Relaxed structures from a DFT study of gaseous B(NH2)2; name: diamidoboron

They can include metastable forms and fragments. An ion may have rearranged or come apart. Learned potentials proposed many of the starting structures.

The neutral form of B(NH2)2 (1 B, 4 H and 2 N atoms, doublet), relaxed in ωB97X-D3(BJ):
7
pbc="F F F"
B 0.642 0.066 0.199
N 0.417 0.025 -1.187
H 1.162 0.089 -1.856
H -0.497 -0.071 -1.606
N -0.324 -0.016 1.216
H -1.314 -0.115 1.044
H -0.085 0.022 2.19

The cation of B(NH2)2 (1 B, 4 H and 2 N atoms, charge +1, singlet), relaxed in ωB97X-D3(BJ):
7
pbc="F F F"
B 0 0 0
N 0.383 0.03 -1.276
H 1.167 -0.509 -1.629
H -0.085 0.593 -1.978
N -0.383 -0.03 1.276
H -1.064 -0.692 1.631
H -0.018 0.607 1.976

The anion of B(NH2)2 (1 B, 4 H and 2 N atoms, charge -1, singlet), relaxed in ωB97X-D3(BJ):
7
pbc="F F F"
B 0.828 0.079 0.262
N 0.414 0.063 -1.123
H 1.069 0.073 -1.88
H -0.548 -0.124 -1.414
N -0.296 -0.07 1.162
H -1.266 -0.05 0.84
H -0.2 0.028 2.153
